Relaxed point defects in ScMgNaGe2Se6 (P312)

Each is one defect in a periodic cell, named by the atoms that it adds and removes. Nearby atoms may have rearranged, and its site needn't be the most stable one. Unless it was free, the lattice is the bulk crystal's, which may come from another functional.

One Mg vacancy (Ge10Mg4Na5Sc5Se30, charge -2), relaxed in r2SCAN+rVV10:
54
Lattice="-3.305 -5.7244 7.3672 -9.915 5.7244 0 0 -11.4488 -7.3672" pbc="T T T"
Se -7.69 -5.985 -5.611
Se -1.082 -9.457 -5.435
Se -4.485 -7.665 -5.418
Ge -9.876 -5.745 -4.877
Ge -3.305 -5.67 -4.867
Mg -9.899 -9.511 -3.676
Mg -3.294 -9.517 -3.689
Sc -6.611 -7.54 -3.69
Sc -9.813 -1.967 -3.683
Ge -6.607 -11.459 -2.514
Ge -9.906 -5.689 -2.505
Ge -3.357 -5.748 -2.504
Se -5.451 -13.449 -1.963
Se -8.909 -11.463 -1.957
Se -2.325 -11.506 -2.016
Se -5.52 -9.447 -1.974
Se -8.743 -7.68 -1.952
Se -2.083 -7.677 -1.999
Se -2.221 -3.729 -1.955
Se -12.092 -9.429 -1.928
Se -8.882 -0.053 -1.938
Se -5.565 -5.952 -1.809
Se -8.986 -3.693 -1.782
Se -5.28 -1.8 -1.777
Na -6.599 -3.829 -0.169
Na -3.289 -9.549 -0.005
Na -3.329 1.882 0.001
Na -9.918 1.951 -0.005
Na -9.894 -9.543 0.165
Se -7.527 -9.382 1.791
Se -11.203 -7.556 1.792
Se -7.635 -5.766 1.94
Se -4.437 -3.729 1.946
Se -7.792 -1.987 1.926
Se -7.691 2.005 1.941
Se -4.304 -11.537 1.993
Se -4.494 -7.673 1.965
Se -11.026 -3.683 2.003
Se -1.224 -1.978 1.993
Se -10.91 -0.007 1.957
Se -4.32 -0.049 1.966
Ge -9.942 -5.748 2.497
Ge -3.297 -5.726 2.507
Ge -6.626 -0.018 2.493
Mg -3.324 -9.563 3.68
Sc -6.695 -7.68 3.68
Mg -6.627 -3.846 3.667
Sc -9.913 -1.89 3.676
Sc -3.321 -1.921 3.687
Ge -9.882 -5.744 4.868
Ge -3.295 -5.7 4.868
Se -5.582 -5.791 5.41
Se -8.812 -3.676 5.372
Se -12.038 -1.963 5.393

One Mg vacancy (Ge10Mg4Na5Sc5Se30, charge -1, atomic moments summing to 0.6 μB), relaxed in r2SCAN+rVV10:
54
Lattice="-3.305 -5.7244 7.3672 -9.915 5.7244 0 0 -11.4488 -7.3672" pbc="T T T"
Se -7.668 -5.946 -5.552
Se -1.084 -9.456 -5.426
Se -4.494 -7.669 -5.421
Ge -9.876 -5.737 -4.854
Mg -3.289 -9.56 -3.714
Mg -9.901 -9.517 -3.668
Sc -6.633 -7.577 -3.695
Sc -9.806 -1.967 -3.686
Ge -6.604 -11.466 -2.51
Ge -9.926 -5.692 -2.479
Ge -3.347 -5.726 -2.472
Se -5.443 -13.45 -1.962
Se -2.342 -11.519 -2.017
Se -5.497 -9.45 -1.984
Se -2.076 -7.667 -2.024
Se -2.224 -3.718 -1.953
Se -8.9 -11.46 -1.946
Se -12.095 -9.431 -1.939
Se -8.73 -7.665 -1.93
Se -8.881 -0.054 -1.945
Se -5.557 -5.944 -1.815
Se -5.301 -1.844 -1.83
Se -9.07 -3.671 -1.718
Na -6.62 -3.81 -0.157
Na -3.271 -9.558 -0.008
Na -9.908 1.95 0.002
Na -3.322 1.873 -0.01
Na -9.921 -9.535 0.149
Se -11.245 -7.511 1.747
Se -7.538 -9.39 1.802
Se -7.644 -5.783 1.918
Se -4.432 -3.736 1.936
Se -7.792 -1.983 1.932
Se -4.318 -0.063 1.943
Se -7.692 1.999 1.946
Se -4.311 -11.54 2.022
Se -4.483 -7.689 1.97
Se -11.027 -3.666 2.004
Se -1.202 -1.971 1.996
Se -10.905 -0.015 1.951
Ge -6.627 -11.413 2.467
Ge -9.947 -5.731 2.48
Ge -3.289 -5.727 2.499
Ge -6.615 -0.021 2.496
Mg -3.287 -9.545 3.704
Sc -6.673 -7.64 3.684
Mg -6.623 -3.84 3.655
Sc -9.902 -1.886 3.686
Sc -3.323 -1.933 3.674
Ge -9.884 -5.75 4.852
Ge -3.286 -5.708 4.861
Se -5.576 -5.786 5.403
Se -8.805 -3.697 5.371
Se -12.022 -1.955 5.414

One Sc vacancy (Ge10Mg5Na5Sc4Se30, charge -3), relaxed in r2SCAN+rVV10:
54
Lattice="-3.305 -5.7244 7.3672 -9.915 5.7244 0 0 -11.4488 -7.3672" pbc="T T T"
Se -1.125 -9.459 -5.556
Se -7.648 -5.772 -5.459
Se -4.466 -7.663 -5.423
Ge -9.96 -5.65 -4.898
Sc -3.285 -13.326 -3.683
Mg -3.099 -9.414 -3.7
Sc -6.592 -7.592 -3.726
Mg -6.785 -3.719 -3.687
Ge -6.606 -11.418 -2.532
Ge -3.28 -5.816 -2.502
Ge -9.853 -5.655 -2.521
Ge -6.705 -0.005 -2.479
Se -8.734 -7.718 -2.054
Se -5.433 -13.399 -1.978
Se -8.908 -11.482 -1.981
Se -2.268 -11.488 -1.994
Se -5.476 -9.427 -2.013
Se -5.622 -5.732 -2.046
Se -2.212 -3.748 -1.951
Se -12.117 -9.433 -1.938
Se -5.444 -1.947 -1.915
Se -2.139 -7.697 -1.841
Se -8.794 -3.738 -1.844
Se -8.905 -0.019 -1.823
Na -9.849 -9.488 0.007
Na -3.334 -9.517 -0.009
Na -6.623 -3.905 -0.009
Na -9.922 1.918 -0.002
Se -4.32 -11.471 1.819
Se -11.082 -7.692 1.842
Se -7.803 -1.972 1.94
Se -4.312 -0.039 1.948
Se -7.707 2.004 1.921
Se -7.761 -9.441 2.036
Se -4.491 -7.72 2.005
Se -11.015 -3.743 1.981
Se -4.422 -3.722 1.974
Se -1.178 -1.99 1.994
Se -10.942 -0.049 1.973
Se -7.601 -5.755 2.05
Ge -6.515 -11.426 2.493
Ge -9.948 -5.817 2.512
Ge -3.33 -5.748 2.526
Ge -6.608 -0.008 2.476
Mg -3.319 -9.782 3.686
Sc -6.643 -7.672 3.722
Mg -6.623 -3.827 3.693
Sc -9.936 -1.946 3.679
Mg -9.913 1.921 3.67
Ge -3.304 -5.723 4.887
Se -5.599 -5.775 5.436
Se -8.789 -3.716 5.369
Se -12.044 -1.973 5.411
Na -6.621 -3.814 7.361

One Sc vacancy (Ge10Mg5Na5Sc4Se30, charge -2, atomic moments summing to 0.6 μB), relaxed in r2SCAN+rVV10:
54
Lattice="-3.305 -5.7244 7.3672 -9.915 5.7244 0 0 -11.4488 -7.3672" pbc="T T T"
Se -1.127 -9.425 -5.53
Se -7.653 -5.762 -5.452
Se -4.474 -7.654 -5.427
Ge -9.961 -5.637 -4.895
Sc -3.289 -13.331 -3.678
Mg -3.146 -9.451 -3.7
Sc -6.609 -7.604 -3.738
Mg -6.761 -3.728 -3.69
Ge -6.609 -11.423 -2.531
Ge -3.272 -5.813 -2.474
Ge -9.873 -5.657 -2.516
Ge -6.701 -0.014 -2.493
Se -5.615 -5.734 -2.055
Se -5.437 -13.401 -1.975
Se -8.909 -11.485 -1.985
Se -2.276 -11.485 -1.974
Se -5.485 -9.425 -2.009
Se -8.734 -7.701 -2.049
Se -2.213 -3.752 -1.952
Se -12.114 -9.432 -1.94
Se -2.123 -7.71 -1.874
Se -5.449 -1.952 -1.92
Se -8.921 -0.044 -1.859
Se -8.766 -3.748 -1.844
Na -9.835 -9.502 -0.009
Na -3.346 -9.515 0.001
Na -6.594 -3.899 0.009
Na -9.923 1.923 -0.006
Na -3.325 1.91 -0.006
Se -11.064 -7.711 1.833
Se -4.312 -11.492 1.871
Se -7.802 -1.97 1.941
Se -4.31 -0.044 1.946
Se -7.709 2.003 1.912
Se -4.495 -7.716 2.009
Se -7.603 -5.762 2.036
Se -11.017 -3.748 1.967
Se -4.416 -3.721 1.979
Se -1.184 -1.961 1.982
Se -10.94 -0.047 1.963
Se -7.756 -9.445 2.056
Ge -6.524 -11.435 2.477
Ge -9.946 -5.815 2.494
Ge -3.322 -5.745 2.527
Ge -6.606 -0.007 2.476
Mg -3.305 -9.725 3.692
Sc -6.638 -7.645 3.735
Mg -6.627 -3.828 3.694
Sc -9.933 -1.94 3.672
Mg -9.92 1.926 3.663
Ge -3.297 -5.725 4.887
Se -5.591 -5.777 5.448
Se -8.81 -3.728 5.372
Se -12.031 -1.97 5.417

One Ge vacancy (Ge9Mg5Na5Sc5Se30, charge +2), loosely relaxed in r2SCAN+rVV10:
54
Lattice="-3.305 -5.7244 7.3672 -9.915 5.7244 0 0 -11.4488 -7.3672" pbc="T T T"
Se -5.09 -7.223 -5.7
Se -7.196 -6.047 -5.508
Se -1.306 -9.454 -5.366
Se -10.569 -6.066 -5.095
Mg -6.502 -3.848 -3.784
Sc -9.942 -1.91 -3.722
Sc -3.359 -13.309 -3.631
Mg -3.284 -9.686 -3.456
Sc -6.66 -7.716 -3.486
Ge -10.049 -5.813 -2.772
Ge -3.319 -5.767 -2.557
Ge -6.588 -11.501 -2.468
Se -8.829 -3.882 -2.278
Se -8.859 -7.706 -2.062
Se -5.398 -13.475 -1.951
Se -12.036 -9.405 -2.037
Se -2.141 -7.712 -1.963
Se -2.177 -3.766 -2.009
Se -5.436 -2.023 -1.966
Se -8.939 -0.089 -2.008
Se -5.504 -9.479 -1.863
Se -5.594 -5.771 -1.939
Se -8.853 -11.634 -1.833
Se -2.286 -11.548 -1.837
Na -9.891 -9.519 0.003
Na -6.64 -3.836 -0.027
Na -9.901 1.836 -0.013
Na -3.411 1.885 -0.015
Na -3.336 -9.596 0.111
Se -4.588 -11.967 1.648
Se -7.624 -9.279 1.891
Se -11.136 -7.711 1.893
Se -7.611 -5.779 1.937
Se -4.271 -3.663 1.903
Se -4.453 -7.69 1.991
Se -11.055 -3.748 1.977
Se -7.778 -2.014 1.968
Se -10.864 -0.055 1.977
Se -4.334 0.02 2.024
Se -7.782 1.971 2.047
Ge -6.716 -11.359 2.435
Ge -9.916 -5.768 2.475
Ge -3.252 -5.716 2.497
Ge -6.648 -0.04 2.539
Sc -6.58 -7.589 3.72
Mg -6.574 -3.847 3.651
Sc -9.899 -1.986 3.703
Mg -3.207 -9.418 3.795
Mg -9.805 1.593 3.844
Ge -9.928 -5.796 4.833
Ge -3.276 -5.7 4.854
Se -5.562 -5.741 5.438
Se -8.837 -3.788 5.412
Se -11.98 -1.903 5.501

One Ge vacancy (Ge9Mg5Na5Sc5Se30, charge -2), loosely relaxed in r2SCAN+rVV10:
54
Lattice="-3.305 -5.7244 7.3672 -9.915 5.7244 0 0 -11.4488 -7.3672" pbc="T T T"
Na -3.068 -9.506 -7.253
Se -4.485 -7.698 -5.4
Se -1.023 -9.594 -5.116
Se -7.787 -5.74 -5.143
Ge -3.307 -5.754 -4.806
Sc -3.235 -13.325 -3.713
Mg -3.274 -9.558 -3.663
Mg -9.91 -9.489 -3.676
Sc -6.672 -7.594 -3.663
Ge -9.9 -5.728 -3.659
Mg -6.656 -3.841 -3.654
Sc -9.91 -1.982 -3.613
Ge -6.584 -11.433 -2.526
Ge -3.312 -5.747 -2.436
Se -2.128 -11.489 -2.213
Se -8.838 -7.556 -2.189
Se -8.874 -3.881 -2.159
Se -5.413 -13.403 -1.967
Se -8.892 -11.472 -1.973
Se -12.138 -9.443 -1.896
Se -5.497 -9.44 -1.927
Se -5.59 -5.781 -1.868
Se -2.203 -3.707 -1.941
Se -5.431 -1.962 -1.944
Se -8.901 -0.017 -1.88
Se -2.106 -7.67 -1.839
Na -3.229 -9.75 -0.069
Na -6.788 -3.81 -0.068
Na -9.937 -9.571 0.038
Na -10.01 2.084 0.107
Se -11.113 -7.661 1.939
Se -4.432 -3.733 1.92
Se -4.322 -0.071 1.873
Se -7.698 2.011 1.907
Se -4.319 -11.51 2.008
Se -7.722 -9.458 2.001
Se -4.478 -7.716 1.972
Se -7.623 -5.762 1.984
Se -11.028 -3.706 1.985
Se -7.8 -1.964 1.981
Se -10.929 -0.041 1.972
Se -1.066 -1.817 2.204
Ge -9.927 -5.731 2.525
Ge -3.319 -5.722 2.511
Ge -6.59 0.019 2.471
Mg -3.309 -9.567 3.713
Sc -6.617 -7.639 3.691
Mg -6.587 -3.8 3.694
Sc -9.911 -1.898 3.708
Ge -9.927 -5.71 4.891
Ge -3.306 -5.706 4.877
Se -5.61 -5.769 5.418
Se -8.778 -3.711 5.433
Se -12.042 -1.962 5.415

One Ge vacancy (Ge9Mg5Na5Sc5Se30, charge -4), relaxed in r2SCAN+rVV10:
54
Lattice="-3.305 -5.7244 7.3672 -9.915 5.7244 0 0 -11.4488 -7.3672" pbc="T T T"
Se -4.435 -7.723 -5.35
Se -1.08 -9.441 -5.19
Se -7.58 -5.754 -5.237
Ge -3.287 -5.767 -4.774
Sc -3.195 -13.291 -3.696
Mg -3.215 -9.594 -3.666
Mg -9.893 -9.442 -3.671
Sc -6.71 -7.576 -3.658
Ge -9.889 -5.744 -3.675
Mg -6.694 -3.877 -3.658
Sc -9.913 -2.032 -3.627
Ge -6.561 -11.433 -2.55
Ge -3.317 -5.766 -2.402
Se -2.276 -11.511 -2.139
Se -8.725 -7.736 -2.09
Se -8.785 -3.722 -2.092
Se -5.473 -13.453 -2.017
Se -8.878 -11.512 -2.014
Se -5.441 -9.462 -1.968
Se -12.125 -9.437 -1.859
Se -2.232 -3.697 -1.916
Se -5.427 -1.928 -1.934
Se -8.923 0.054 -1.898
Se -2.088 -7.667 -1.788
Se -5.592 -5.78 -1.83
Na -3.249 -9.766 -0.077
Na -6.789 -3.791 -0.067
Na -9.837 -9.601 0.02
Na -6.387 -15.193 0.117
Na -10.013 2.058 0.101
Se -4.315 -0.087 1.822
Se -11.108 -7.682 1.895
Se -4.507 -3.736 1.94
Se -7.689 2 1.87
Se -7.684 -9.451 2.039
Se -4.487 -7.696 2.003
Se -7.654 -5.759 2
Se -11.03 -3.703 1.968
Se -7.828 -1.951 1.957
Se -10.965 -0.06 1.964
Se -4.298 -11.433 2.061
Se -1.165 -1.987 2.133
Ge -6.573 0.02 2.445
Ge -9.967 -5.75 2.514
Ge -3.35 -5.689 2.523
Mg -3.324 -9.534 3.727
Sc -6.635 -7.636 3.715
Mg -6.624 -3.805 3.684
Sc -9.924 -1.884 3.682
Ge -9.959 -5.703 4.882
Ge -3.303 -5.673 4.891
Se -5.609 -5.766 5.435
Se -8.801 -3.707 5.405
Se -12.051 -1.948 5.401

One Ge vacancy (Ge9Mg5Na5Sc5Se30, charge +1, atomic moments summing to 0.6 μB), loosely relaxed in r2SCAN+rVV10:
54
Lattice="-3.305 -5.7244 7.3672 -9.915 5.7244 0 0 -11.4488 -7.3672" pbc="T T T"
Se -1.293 -9.397 -5.352
Se -4.479 -7.733 -5.423
Se -7.477 -5.823 -5.376
Se -10.136 -5.827 -5.221
Ge -3.321 -5.752 -4.862
Sc -6.587 -7.623 -3.71
Mg -6.587 -3.86 -3.718
Sc -9.94 -1.898 -3.692
Mg -3.395 -9.517 -3.606
Sc -3.528 -13.383 -3.521
Ge -9.97 -5.78 -2.8
Ge -6.646 -11.455 -2.463
Ge -3.312 -5.748 -2.495
Se -2.282 -11.504 -2.058
Se -8.811 -7.705 -2.142
Se -8.858 -3.83 -2.136
Se -12.076 -9.439 -2.035
Se -2.19 -3.732 -1.973
Se -5.425 -2.017 -1.973
Se -8.908 -0.101 -1.956
Se -5.501 -13.452 -1.862
Se -5.567 -9.453 -1.882
Se -2.119 -7.693 -1.918
Se -5.596 -5.801 -1.923
Se -8.916 -11.621 -1.837
Na -3.304 -9.573 -0.002
Na -9.93 -9.534 0.012
Na -6.634 -3.843 -0.027
Na -9.911 1.829 -0.03
Na -3.401 1.789 0.007
Se -4.339 -11.533 1.924
Se -7.694 -9.456 1.923
Se -11.131 -7.715 1.929
Se -4.488 -7.691 1.924
Se -7.628 -5.811 1.921
Se -11.037 -3.743 1.949
Se -4.336 -3.67 1.929
Se -7.812 -2.012 1.969
Se -4.332 -0.077 2.032
Se -10.904 -0.036 1.969
Se -7.765 1.972 1.976
Ge -9.927 -5.766 2.479
Ge -3.303 -5.732 2.479
Ge -6.653 -0.047 2.533
Mg -3.315 -9.567 3.67
Sc -6.61 -7.664 3.658
Mg -6.644 -3.878 3.655
Sc -9.941 -1.984 3.694
Mg -9.803 1.632 3.818
Ge -9.924 -5.788 4.838
Ge -3.31 -5.741 4.834
Se -5.6 -5.776 5.392
Se -8.832 -3.777 5.404
Se -12.044 -1.969 5.432

One Ge vacancy (Ge9Mg5Na5Sc5Se30, charge -1, atomic moments summing to 0.6 μB), loosely relaxed in r2SCAN+rVV10:
54
Lattice="-3.305 -5.7244 7.3672 -9.915 5.7244 0 0 -11.4488 -7.3672" pbc="T T T"
Se -4.526 -7.657 -5.438
Se -7.74 -5.747 -5.194
Se -1.152 -9.667 -4.94
Ge -3.296 -5.746 -4.821
Mg -9.901 -9.513 -3.666
Mg -3.479 -9.441 -3.672
Sc -6.659 -7.612 -3.667
Ge -9.657 -5.877 -3.656
Mg -6.632 -3.833 -3.655
Sc -9.909 -1.957 -3.515
Ge -6.604 -11.441 -2.518
Ge -3.311 -5.72 -2.453
Se -2.129 -11.336 -2.392
Se -8.862 -3.942 -2.174
Se -8.808 -7.602 -2.129
Se -2.182 -3.7 -1.956
Se -5.355 -13.365 -1.943
Se -8.902 -11.492 -1.944
Se -12.148 -9.408 -1.907
Se -5.555 -9.426 -1.892
Se -5.588 -5.765 -1.894
Se -5.408 -1.963 -1.932
Se -2.148 -7.657 -1.833
Se -8.89 -0.019 -1.842
Na -3.24 -9.72 -0.066
Na -6.785 -3.814 -0.075
Na -9.905 -9.512 0.019
Na -6.403 -15.233 0.09
Na -10.023 2.075 0.105
Se -4.416 -3.736 1.878
Se -4.358 -0.043 1.87
Se -7.715 1.993 1.922
Se -4.307 -11.579 1.984
Se -7.701 -9.451 1.98
Se -11.14 -7.682 1.968
Se -4.466 -7.721 1.956
Se -7.646 -5.774 1.973
Se -11.037 -3.723 1.996
Se -7.802 -1.996 1.992
Se -10.91 -0.058 1.966
Se -1.017 -1.807 2.227
Ge -3.297 -5.729 2.493
Ge -6.619 -0.004 2.483
Ge -9.941 -5.741 2.552
Sc -3.27 -1.89 3.573
Mg -3.291 -9.563 3.713
Sc -6.605 -7.63 3.683
Mg -6.579 -3.813 3.687
Sc -9.914 -1.911 3.723
Ge -9.906 -5.715 4.916
Ge -3.306 -5.688 4.858
Se -5.604 -5.749 5.407
Se -12.051 -1.943 5.425
Se -8.765 -3.711 5.457

One Ge vacancy (Ge9Mg5Na5Sc5Se30, charge -3, atomic moments summing to 0.7 μB), relaxed in r2SCAN+rVV10:
54
Lattice="-3.305 -5.7244 7.3672 -9.915 5.7244 0 0 -11.4488 -7.3672" pbc="T T T"
Se -4.458 -7.712 -5.376
Se -1.053 -9.528 -5.152
Se -7.692 -5.744 -5.184
Ge -3.297 -5.764 -4.783
Sc -3.205 -13.303 -3.712
Mg -3.248 -9.572 -3.666
Mg -9.901 -9.466 -3.679
Sc -6.694 -7.583 -3.66
Ge -9.893 -5.741 -3.667
Mg -6.672 -3.86 -3.652
Sc -9.914 -2.021 -3.614
Ge -6.572 -11.437 -2.544
Ge -3.315 -5.755 -2.414
Se -2.194 -11.496 -2.182
Se -8.788 -7.641 -2.142
Se -8.827 -3.815 -2.123
Se -5.44 -13.431 -2
Se -8.885 -11.487 -1.999
Se -5.467 -9.458 -1.95
Se -12.126 -9.435 -1.879
Se -2.22 -3.7 -1.918
Se -5.433 -1.942 -1.932
Se -8.918 0.018 -1.889
Se -2.1 -7.67 -1.811
Se -5.592 -5.784 -1.847
Na -3.235 -9.772 -0.08
Na -6.791 -3.804 -0.066
Na -9.871 -9.573 0.026
Na -6.375 -15.202 0.113
Na -10.003 2.067 0.102
Se -4.316 -0.074 1.845
Se -11.11 -7.673 1.923
Se -4.471 -3.736 1.931
Se -7.691 2.009 1.885
Se -4.308 -11.466 2.042
Se -7.705 -9.458 2.031
Se -4.489 -7.709 1.992
Se -7.638 -5.762 1.996
Se -11.03 -3.707 1.972
Se -7.815 -1.952 1.962
Se -10.953 -0.049 1.965
Se -1.105 -1.899 2.162
Ge -9.947 -5.741 2.522
Ge -3.341 -5.708 2.518
Ge -6.58 0.022 2.454
Mg -3.319 -9.549 3.723
Sc -6.628 -7.637 3.713
Mg -6.606 -3.801 3.686
Sc -9.92 -1.89 3.689
Ge -9.949 -5.707 4.888
Ge -3.308 -5.681 4.885
Se -5.612 -5.766 5.432
Se -8.792 -3.711 5.412
Se -12.05 -1.947 5.404

One Se vacancy (Ge10Mg5Na5Sc5Se29, charge +2), loosely relaxed in r2SCAN+rVV10:
54
Lattice="-3.305 -5.7244 7.3672 -9.915 5.7244 0 0 -11.4488 -7.3672" pbc="T T T"
Se -4.585 -7.767 -5.494
Se -7.649 -5.749 -5.403
Se -1.128 -9.374 -5.314
Ge -9.935 -5.709 -4.842
Ge -3.936 -5.715 -4.683
Mg -6.661 -3.709 -3.816
Mg -3.34 -9.615 -3.683
Sc -6.665 -7.719 -3.742
Sc -9.769 -2.133 -3.441
Ge -6.61 -11.456 -2.51
Ge -9.921 -5.798 -2.48
Ge -2.954 -5.712 -2.536
Se -5.392 -5.733 -2.313
Se -5.412 -13.411 -1.953
Se -12.144 -9.407 -1.962
Se -5.491 -9.436 -1.972
Se -2.142 -3.63 -1.955
Se -5.474 -1.98 -2.028
Se -8.959 -0.001 -2.028
Se -8.888 -11.498 -1.923
Se -2.296 -11.504 -1.919
Se -2.077 -7.758 -1.929
Se -8.706 -7.731 -1.929
Se -8.699 -3.839 -1.845
Na -3.328 -9.555 0.023
Na -10.049 -9.535 -0.02
Na -6.457 -3.864 -0.014
Na -9.903 1.921 0.034
Se -7.756 -9.36 1.823
Se -11.287 -7.592 1.923
Se -7.668 -5.794 1.89
Se -7.779 -1.997 1.93
Se -1.205 -1.924 1.931
Se -10.905 -0.06 1.948
Se -4.325 -0.053 1.917
Se -7.769 1.962 1.943
Se -4.473 -7.751 2.009
Se -4.39 -3.763 1.959
Se -11.073 -3.678 1.964
Ge -3.266 -5.758 2.527
Ge -9.964 -5.699 2.476
Ge -6.615 -0.025 2.496
Sc -6.645 -7.567 3.648
Mg -6.596 -3.809 3.676
Sc -9.847 -1.881 3.694
Sc -3.317 -1.905 3.665
Mg -9.934 1.894 3.694
Mg -3.105 -9.252 3.879
Ge -9.927 -5.7 4.833
Ge -3.291 -5.713 4.889
Se -5.603 -5.81 5.406
Se -8.811 -3.727 5.435
Se -11.915 -1.848 5.56
Na -6.516 -3.871 7.336

One Se vacancy (Ge10Mg5Na5Sc5Se29, charge -2), loosely relaxed in r2SCAN+rVV10:
54
Lattice="-3.305 -5.7244 7.3672 -9.915 5.7244 0 0 -11.4488 -7.3672" pbc="T T T"
Se -4.477 -7.645 -5.481
Se -7.652 -5.739 -5.521
Se -1.15 -9.379 -5.447
Ge -9.923 -5.659 -4.917
Mg -3.364 -9.511 -3.782
Sc -6.562 -7.615 -3.832
Mg -6.531 -3.842 -3.738
Sc -9.841 -2.126 -3.441
Ge -3.154 -5.745 -2.979
Ge -6.651 -11.418 -2.588
Ge -9.911 -5.736 -2.542
Se -5.441 -5.824 -2.214
Se -9.268 -0.02 -2.174
Se -2.245 -7.787 -2.073
Se -8.701 -7.688 -2.054
Se -5.413 -13.351 -2.001
Se -2.295 -11.499 -1.997
Se -8.923 -11.372 -1.983
Se -12.131 -9.39 -1.979
Se -5.513 -9.433 -2.042
Se -2.213 -3.747 -2.044
Se -5.393 -2.175 -1.979
Se -8.724 -3.833 -1.802
Ge -6.698 -0.013 -1.56
Na -10.036 1.829 -0.052
Na -3.234 -9.549 0.036
Na -9.915 -9.315 0.049
Na -6.452 -4.114 -0.005
Ge -6.214 -11.437 1.938
Se -7.703 -9.46 1.925
Se -7.799 -2 1.854
Se -1.201 -1.915 1.928
Se -4.351 -0.061 1.893
Se -7.755 2.006 1.851
Se -4.492 -7.732 1.977
Se -4.401 -3.762 1.981
Se -10.924 -0.036 1.974
Se -11.149 -7.636 2.19
Se -7.758 -5.749 2.168
Se -11.093 -3.774 2.195
Ge -6.666 -0.022 2.406
Ge -3.289 -5.776 2.551
Ge -9.985 -5.727 3.23
Sc -3.332 -1.892 3.646
Mg -9.916 1.928 3.636
Sc -6.722 -7.663 3.7
Mg -6.631 -3.845 3.676
Sc -9.872 -1.941 3.713
Mg -3.244 -9.277 3.871
Ge -3.32 -5.709 4.922
Se -8.682 -3.537 5.324
Se -5.604 -5.772 5.464
Se -11.971 -1.871 5.573
Na -6.669 -3.747 7.33

One Se vacancy (Ge10Mg5Na5Sc5Se29, charge -4), loosely relaxed in r2SCAN+rVV10:
54
Lattice="-3.305 -5.7244 7.3672 -9.915 5.7244 0 0 -11.4488 -7.3672" pbc="T T T"
Ge -9.955 -5.596 -5.818
Se -7.443 -5.693 -5.47
Se -4.472 -7.657 -5.408
Se -1.221 -8.985 -5.315
Sc -6.612 -7.566 -3.842
Mg -3.308 -9.441 -3.724
Mg -6.561 -3.859 -3.711
Sc -9.861 -2.076 -3.401
Ge -9.942 -5.729 -3.248
Ge -3.155 -5.779 -2.893
Ge -6.607 -11.414 -2.606
Se -2.253 -11.461 -2.232
Se -8.779 -7.622 -2.249
Se -5.443 -5.84 -2.142
Se -9.233 0.028 -2.062
Se -5.409 -13.367 -2.024
Se -8.886 -11.362 -1.986
Se -5.503 -9.435 -2.015
Se -8.77 -3.946 -2.021
Se -2.215 -3.752 -1.99
Se -12.144 -9.396 -1.895
Se -2.223 -7.739 -1.875
Se -5.402 -2.207 -1.937
Ge -6.676 -0.009 -1.509
Na -6.577 -15.106 0.03
Na -3.237 -9.695 0.031
Na -9.805 -9.26 0.047
Na -6.607 -4.119 -0.022
Na -10.095 1.806 0.031
Se -4.331 -0.078 1.821
Se -7.745 1.984 1.827
Se -7.818 -1.997 1.899
Ge -6.189 -11.483 2.008
Se -7.657 -9.458 2
Se -4.514 -3.843 2.006
Se -1.273 -2.18 2.02
Se -10.957 -0.117 2.026
Se -4.487 -7.779 2.051
Se -11.129 -7.594 2.21
Se -7.761 -5.751 2.24
Se -11.093 -3.792 2.264
Ge -6.625 -0.015 2.383
Ge -3.322 -5.792 2.613
Ge -9.982 -5.749 3.289
Sc -3.289 -1.907 3.584
Mg -9.914 1.904 3.649
Mg -6.633 -3.846 3.733
Sc -6.728 -7.69 3.764
Sc -9.876 -1.942 3.776
Mg -3.24 -9.283 3.947
Ge -3.33 -5.695 4.996
Se -8.669 -3.521 5.395
Se -5.621 -5.779 5.53
Se -11.979 -1.869 5.633

One Se vacancy (Ge10Mg5Na5Sc5Se29, charge +1, atomic moments summing to 0.7 μB), relaxed in r2SCAN+rVV10:
54
Lattice="-3.305 -5.7244 7.3672 -9.915 5.7244 0 0 -11.4488 -7.3672" pbc="T T T"
Se -7.624 -5.772 -5.467
Se -1.103 -9.403 -5.387
Se -4.477 -7.694 -5.336
Ge -9.905 -5.718 -4.899
Ge -3.803 -5.726 -4.206
Sc -6.626 -7.705 -3.763
Mg -6.647 -3.734 -3.821
Mg -3.337 -9.604 -3.71
Sc -9.801 -2.151 -3.461
Ge -6.611 -11.447 -2.536
Ge -9.91 -5.815 -2.534
Se -5.584 -5.745 -2.252
Se -8.98 -0.003 -2.055
Se -5.426 -13.413 -1.997
Se -8.896 -11.504 -1.972
Se -2.286 -11.545 -1.971
Se -5.499 -9.45 -1.965
Se -12.121 -9.406 -1.999
Se -2.026 -7.944 -1.972
Se -8.729 -7.766 -1.986
Se -2.059 -3.494 -1.996
Se -5.484 -1.964 -2
Se -8.692 -3.861 -1.892
Ge -3.026 -5.724 -1.836
Na -6.596 -15.241 -0.023
Na -3.315 -9.604 -0.007
Na -9.939 -9.524 -0.017
Na -6.508 -3.858 -0.021
Na -9.896 1.968 -0.009
Se -4.489 -7.726 1.943
Se -11.256 -7.616 1.906
Se -7.671 -5.778 1.895
Se -4.396 -3.742 1.904
Se -7.791 -1.985 1.909
Se -1.203 -1.928 1.897
Se -4.325 -0.054 1.894
Se -10.922 -0.049 1.895
Se -7.751 1.973 1.896
Se -7.701 -9.468 1.999
Se -11.093 -3.694 1.951
Ge -9.963 -5.71 2.468
Ge -3.289 -5.748 2.475
Ge -6.614 -0.012 2.469
Mg -6.613 -3.804 3.64
Sc -3.313 -1.911 3.632
Mg -9.93 1.901 3.641
Sc -6.649 -7.59 3.658
Sc -9.876 -1.874 3.651
Mg -3.145 -9.25 3.84
Ge -9.947 -5.706 4.826
Ge -3.313 -5.681 4.84
Se -5.619 -5.715 5.368
Se -8.85 -3.708 5.403
Se -11.93 -1.822 5.497
